Relaxed crystal structures

MgGeBi2 (P4/nmm), relaxed in r2SCAN+rVV10:
{"group": "P4/nmm", "origin": 2, "cell": {"a": 4.517, "c": 10.403}, "sites": [["Mg", "2a", 0.75, 0.25, 0], ["Ge", "2c", 0.25, 0.25, 0.1864], ["Bi", "2c", 0.25, 0.25, 0.4635], ["Bi", "2c", 0.25, 0.25, 0.7963]]}

MgGeBi2 (P-3m1), relaxed in r2SCAN+rVV10:
{"group": "P-3m1", "cell": {"a": 4.598, "c": 14.215}, "sites": [["Mg", "2d", "2/3", "1/3", 0.0755], ["Bi", "2d", "1/3", "2/3", 0.1361], ["Ge", "2d", "1/3", "2/3", 0.3293], ["Bi", "2d", "2/3", "1/3", 0.4085]]}

GeBi (P-3m1), relaxed in r2SCAN+rVV10:
{"group": "P-3m1", "cell": {"a": 4.282, "c": 7.761}, "sites": [["Ge", "2c", 0, 0, 0.1562], ["Bi", "2d", "1/3", "2/3", 0.315]]}

MgGeBi2 (R3m), relaxed in r2SCAN+rVV10:
{"group": "R3m", "cell": {"a": 4.483, "c": 80.086}, "sites": [["Bi", "3a", 0, 0, 0], ["Mg", "3a", 0, 0, 0.3481], ["Mg", "3a", 0, 0, 0.0376], ["Ge", "3a", 0, 0, 0.3831], ["Mg", "3a", 0, 0, 0.7276], ["Mg", "3a", 0, 0, 0.417], ["Ge", "3a", 0, 0, 0.7629], ["Ge", "3a", 0, 0, 0.1045], ["Ge", "3a", 0, 0, 0.1353], ["Bi", "3a", 0, 0, 0.4826], ["Bi", "3a", 0, 0, 0.8473], ["Bi", "3a", 0, 0, 0.201], ["Bi", "3a", 0, 0, 0.565], ["Bi", "3a", 0, 0, 0.9189], ["Bi", "3a", 0, 0, 0.2826], ["Bi", "3a", 0, 0, 0.6367]]}

MgGeBi2 (P2/m), relaxed in r2SCAN+rVV10:
{"group": "P2/m", "cell": {"a": 4.994, "b": 4.274, "c": 21.262, "beta": 95.3}, "sites": [["Ge", "2m", 0.2558, 0, 0.0153], ["Ge", "2n", 0.2836, 0.5, 0.0849], ["Mg", "2n", 0.8029, 0.5, 0.1344], ["Mg", "2m", 0.3115, 0, 0.1632], ["Bi", "2m", 0.8449, 0, 0.2513], ["Bi", "2n", 0.3512, 0.5, 0.2724], ["Bi", "2m", 0.962, 0, 0.428], ["Bi", "2n", 0.3907, 0.5, 0.4174]]}

MgGeBi2 (R3m), relaxed in r2SCAN+rVV10:
{"group": "R3m", "cell": {"a": 4.403, "c": 83.442}, "sites": [["Mg", "3a", 0, 0, 0.3333], ["Ge", "3a", 0, 0, 0.0107], ["Mg", "3a", 0, 0, 0.6891], ["Mg", "3a", 0, 0, 0.0444], ["Ge", "3a", 0, 0, 0.7226], ["Mg", "3a", 0, 0, 0.4002], ["Bi", "3a", 0, 0, 0.0954], ["Bi", "3a", 0, 0, 0.7825], ["Bi", "3a", 0, 0, 0.4796], ["Ge", "3a", 0, 0, 0.1604], ["Ge", "3a", 0, 0, 0.1896], ["Bi", "3a", 0, 0, 0.8704], ["Bi", "3a", 0, 0, 0.5679], ["Bi", "3a", 0, 0, 0.2546], ["Bi", "3a", 0, 0, 0.9511], ["Bi", "3a", 0, 0, 0.6382]]}

MgGeBi2 (P3m1), relaxed in r2SCAN+rVV10:
{"group": "P3m1", "cell": {"a": 4.429, "c": 135.834}, "sites": [["Mg", "1c", "2/3", "1/3", 0], ["Ge", "1a", 0, 0, 0.0065], ["Ge", "1b", "1/3", "2/3", 0.034], ["Ge", "1c", "2/3", "1/3", 0.0611], ["Ge", "1a", 0, 0, 0.0883], ["Ge", "1b", "1/3", "2/3", 0.1155], ["Ge", "1c", "2/3", "1/3", 0.1426], ["Ge", "1a", 0, 0, 0.1698], ["Ge", "1b", "1/3", "2/3", 0.1969], ["Ge", "1c", "2/3", "1/3", 0.2241], ["Ge", "1a", 0, 0, 0.2516], ["Mg", "1b", "1/3", "2/3", 0.0135], ["Mg", "1c", "2/3", "1/3", 0.0407], ["Mg", "1a", 0, 0, 0.0679], ["Mg", "1b", "1/3", "2/3", 0.0951], ["Mg", "1c", "2/3", "1/3", 0.1223], ["Mg", "1a", 0, 0, 0.1495], ["Mg", "1b", "1/3", "2/3", 0.1766], ["Mg", "1c", "2/3", "1/3", 0.2038], ["Mg", "1a", 0, 0, 0.2311], ["Mg", "1a", 0, 0, 0.027], ["Mg", "1b", "1/3", "2/3", 0.0543], ["Mg", "1c", "2/3", "1/3", 0.0814], ["Mg", "1a", 0, 0, 0.1086], ["Mg", "1b", "1/3", "2/3", 0.1358], ["Mg", "1c", "2/3", "1/3", 0.163], ["Mg", "1a", 0, 0, 0.1901], ["Mg", "1b", "1/3", "2/3", 0.2173], ["Mg", "1c", "2/3", "1/3", 0.2446], ["Mg", "1b", "1/3", "2/3", 0.2581], ["Bi", "1c", "2/3", "1/3", 0.2756], ["Bi", "1a", 0, 0, 0.288], ["Bi", "1b", "1/3", "2/3", 0.306], ["Bi", "1c", "2/3", "1/3", 0.3182], ["Bi", "1a", 0, 0, 0.3364], ["Bi", "1b", "1/3", "2/3", 0.3485], ["Bi", "1c", "2/3", "1/3", 0.3668], ["Bi", "1a", 0, 0, 0.3789], ["Bi", "1b", "1/3", "2/3", 0.3971], ["Bi", "1c", "2/3", "1/3", 0.4093], ["Bi", "1a", 0, 0, 0.4275], ["Bi", "1b", "1/3", "2/3", 0.4397], ["Bi", "1c", "2/3", "1/3", 0.458], ["Bi", "1a", 0, 0, 0.4701], ["Bi", "1b", "1/3", "2/3", 0.4884], ["Bi", "1c", "2/3", "1/3", 0.5006], ["Bi", "1a", 0, 0, 0.5191], ["Bi", "1b", "1/3", "2/3", 0.5312], ["Bi", "1c", "2/3", "1/3", 0.5501], ["Ge", "1a", 0, 0, 0.5588], ["Ge", "1a", 0, 0, 0.5769], ["Ge", "1b", "1/3", "2/3", 0.5816], ["Ge", "1b", "1/3", "2/3", 0.5998], ["Ge", "1c", "2/3", "1/3", 0.6047], ["Ge", "1c", "2/3", "1/3", 0.6229], ["Ge", "1a", 0, 0, 0.6279], ["Ge", "1a", 0, 0, 0.646], ["Ge", "1b", "1/3", "2/3", 0.6508], ["Ge", "1b", "1/3", "2/3", 0.6689], ["Bi", "1c", "2/3", "1/3", 0.6775], ["Bi", "1a", 0, 0, 0.6965], ["Bi", "1b", "1/3", "2/3", 0.7086], ["Bi", "1c", "2/3", "1/3", 0.7271], ["Bi", "1a", 0, 0, 0.7393], ["Bi", "1b", "1/3", "2/3", 0.7576], ["Bi", "1c", "2/3", "1/3", 0.7697], ["Bi", "1a", 0, 0, 0.788], ["Bi", "1b", "1/3", "2/3", 0.8001], ["Bi", "1c", "2/3", "1/3", 0.8184], ["Bi", "1a", 0, 0, 0.8306], ["Bi", "1b", "1/3", "2/3", 0.8488], ["Bi", "1c", "2/3", "1/3", 0.861], ["Bi", "1a", 0, 0, 0.8792], ["Bi", "1b", "1/3", "2/3", 0.8913], ["Bi", "1c", "2/3", "1/3", 0.9095], ["Bi", "1a", 0, 0, 0.9217], ["Bi", "1b", "1/3", "2/3", 0.9399], ["Bi", "1c", "2/3", "1/3", 0.9521], ["Bi", "1a", 0, 0, 0.97], ["Bi", "1b", "1/3", "2/3", 0.9825]]}

MgGeBi2 (R-3m), relaxed in r2SCAN+rVV10:
{"group": "R-3m", "cell": {"a": 4.422, "c": 124.449}, "sites": [["Mg", "6c", 0, 0, 0.6741], ["Ge", "6c", 0, 0, 0.3482], ["Mg", "6c", 0, 0, 0.0226], ["Mg", "6c", 0, 0, 0.3704], ["Bi", "6c", 0, 0, 0.0474], ["Bi", "6c", 0, 0, 0.7335], ["Bi", "6c", 0, 0, 0.4137], ["Bi", "6c", 0, 0, 0.1006], ["Bi", "6c", 0, 0, 0.7807], ["Bi", "6c", 0, 0, 0.4683], ["Ge", "6c", 0, 0, 0.1444], ["Ge", "6c", 0, 0, 0.1641]]}

MgGeBi2 (R3m), relaxed in r2SCAN+rVV10:
{"group": "R3m", "cell": {"a": 4.43, "c": 86.264}, "sites": [["Mg", "3a", 0, 0, 0.6667], ["Ge", "3a", 0, 0, 0.0096], ["Mg", "3a", 0, 0, 0.3544], ["Mg", "3a", 0, 0, 0.0421], ["Ge", "3a", 0, 0, 0.3868], ["Mg", "3a", 0, 0, 0.7298], ["Bi", "3a", 0, 0, 0.7647], ["Bi", "3a", 0, 0, 0.1168], ["Bi", "3a", 0, 0, 0.48], ["Ge", "3a", 0, 0, 0.8267], ["Ge", "3a", 0, 0, 0.8549], ["Bi", "3a", 0, 0, 0.2016], ["Bi", "3a", 0, 0, 0.5646], ["Bi", "3a", 0, 0, 0.917], ["Bi", "3a", 0, 0, 0.2796], ["Bi", "3a", 0, 0, 0.6317]]}

MgGeBi2 (P-3m1), relaxed in r2SCAN+rVV10:
{"group": "P-3m1", "cell": {"a": 4.451, "c": 39.457}, "sites": [["Mg", "2d", "1/3", "2/3", 0.0234], ["Ge", "2d", "2/3", "1/3", 0.0468], ["Mg", "2c", 0, 0, 0.0702], ["Mg", "2d", "2/3", "1/3", 0.1172], ["Ge", "2c", 0, 0, 0.1402], ["Ge", "2d", "1/3", "2/3", 0.1668], ["Bi", "2d", "2/3", "1/3", 0.2191], ["Bi", "2c", 0, 0, 0.2611], ["Bi", "2d", "1/3", "2/3", 0.3233], ["Bi", "2d", "2/3", "1/3", 0.3651], ["Bi", "2c", 0, 0, 0.4273], ["Bi", "2d", "1/3", "2/3", 0.4689]]}

MgGeBi2 (P-4m2), relaxed in r2SCAN+rVV10:
{"group": "P-4m2", "cell": {"a": 4.73, "c": 20.195}, "sites": [["Ge", "1a", 0, 0, 0], ["Ge", "2g", 0, 0.5, 0.0525], ["Bi", "2f", 0.5, 0.5, 0.1421], ["Bi", "2e", 0, 0, 0.1534], ["Bi", "2f", 0.5, 0.5, 0.312], ["Bi", "2e", 0, 0, 0.3229], ["Mg", "2g", 0, 0.5, 0.4211], ["Mg", "2g", 0, 0.5, 0.5789], ["Ge", "1c", 0.5, 0.5, 0.5]]}

MgGeBi2 (R-3m), relaxed in r2SCAN+rVV10:
{"group": "R-3m", "cell": {"a": 4.052, "c": 22.733}, "sites": [["Mg", "3a", 0, 0, 0], ["Ge", "3b", 0, 0, 0.5], ["Bi", "6c", 0, 0, 0.2449]]}

MgGeBi2 (P3m1), relaxed in r2SCAN+rVV10:
{"group": "P3m1", "cell": {"a": 4.376, "c": 28.545}, "sites": [["Mg", "1c", "2/3", "1/3", 0], ["Ge", "1a", 0, 0, 0.0319], ["Mg", "1b", "1/3", "2/3", 0.0671], ["Mg", "1a", 0, 0, 0.1317], ["Ge", "1b", "1/3", "2/3", 0.1641], ["Mg", "1c", "2/3", "1/3", 0.2007], ["Ge", "1c", "2/3", "1/3", 0.2955], ["Ge", "1a", 0, 0, 0.3184], ["Bi", "1a", 0, 0, 0.4197], ["Bi", "1b", "1/3", "2/3", 0.4787], ["Bi", "1c", "2/3", "1/3", 0.5659], ["Bi", "1a", 0, 0, 0.6253], ["Bi", "1b", "1/3", "2/3", 0.7124], ["Bi", "1c", "2/3", "1/3", 0.772], ["Bi", "1a", 0, 0, 0.8581], ["Bi", "1b", "1/3", "2/3", 0.9189]]}

MgGeBi2 (P-3m1), relaxed in r2SCAN+rVV10:
{"group": "P-3m1", "cell": {"a": 4.426, "c": 135.836}, "sites": [["Mg", "2d", "1/3", "2/3", 0.0067], ["Mg", "2c", 0, 0, 0.0204], ["Mg", "2d", "2/3", "1/3", 0.0339], ["Mg", "2d", "1/3", "2/3", 0.0475], ["Mg", "2c", 0, 0, 0.061], ["Mg", "2d", "2/3", "1/3", 0.0746], ["Mg", "2d", "1/3", "2/3", 0.0881], ["Mg", "2c", 0, 0, 0.1018], ["Mg", "2d", "2/3", "1/3", 0.1153], ["Mg", "2d", "1/3", "2/3", 0.1358], ["Ge", "2d", "2/3", "1/3", 0.0136], ["Ge", "2c", 0, 0, 0.0407], ["Ge", "2d", "1/3", "2/3", 0.0679], ["Ge", "2d", "2/3", "1/3", 0.0951], ["Bi", "2c", 0, 0, 0.1243], ["Bi", "2d", "2/3", "1/3", 0.1498], ["Bi", "2c", 0, 0, 0.1627], ["Bi", "2d", "1/3", "2/3", 0.1798], ["Bi", "2d", "2/3", "1/3", 0.1924], ["Bi", "2c", 0, 0, 0.21], ["Bi", "2d", "1/3", "2/3", 0.2224], ["Bi", "2d", "2/3", "1/3", 0.2404], ["Bi", "2c", 0, 0, 0.2526], ["Bi", "2d", "1/3", "2/3", 0.2708], ["Bi", "2d", "2/3", "1/3", 0.283], ["Bi", "2c", 0, 0, 0.3013], ["Bi", "2d", "1/3", "2/3", 0.3135], ["Bi", "2d", "2/3", "1/3", 0.3318], ["Bi", "2c", 0, 0, 0.344], ["Bi", "2d", "1/3", "2/3", 0.3623], ["Bi", "2d", "2/3", "1/3", 0.3745], ["Bi", "2c", 0, 0, 0.3931], ["Bi", "2d", "1/3", "2/3", 0.4052], ["Bi", "2d", "2/3", "1/3", 0.4242], ["Ge", "2c", 0, 0, 0.4329], ["Ge", "2c", 0, 0, 0.4509], ["Ge", "2d", "1/3", "2/3", 0.4557], ["Ge", "2d", "1/3", "2/3", 0.4739], ["Ge", "2d", "2/3", "1/3", 0.479], ["Ge", "2d", "2/3", "1/3", 0.4974]]}

MgGeBi2 (P-1), relaxed in r2SCAN+rVV10:
{"group": "P-1", "cell": {"a": 4.277, "b": 6.786, "c": 48.789, "alpha": 91.86, "beta": 92.45, "gamma": 90}, "sites": [["Mg", "2i", 0.1178, 0.0635, 0.2291], ["Mg", "2i", 0.1177, 0.5665, 0.2289], ["Mg", "2i", 0.2414, 0.3722, 0.4823], ["Mg", "2i", 0.2412, 0.8695, 0.4819], ["Mg", "2i", 0.3647, 0.6782, 0.7351], ["Mg", "2i", 0.365, 0.1759, 0.7356], ["Ge", "2i", 0.0028, 0.1769, 0.0057], ["Ge", "2i", 0.027, 0.1916, 0.0556], ["Ge", "2i", 0.0374, 0.5235, 0.0766], ["Ge", "2i", 0.4645, 0.9562, 0.9271], ["Ge", "2i", 0.4701, 0.3148, 0.9386], ["Ge", "2i", 0.4949, 0.331, 0.9896], ["Bi", "2i", 0.0642, 0.4477, 0.1317], ["Bi", "2i", 0.1488, 0.0789, 0.2926], ["Bi", "2i", 0.1484, 0.5799, 0.2917], ["Bi", "2i", 0.1986, 0.3284, 0.395], ["Bi", "2i", 0.1989, 0.8764, 0.395], ["Bi", "2i", 0.2723, 0.386, 0.5457], ["Bi", "2i", 0.2718, 0.8851, 0.5447], ["Bi", "2i", 0.3221, 0.1812, 0.648], ["Bi", "2i", 0.3223, 0.6334, 0.648], ["Bi", "2i", 0.3952, 0.6905, 0.7977], ["Bi", "2i", 0.3958, 0.1919, 0.7988], ["Bi", "2i", 0.4372, 0.8706, 0.8712]]}
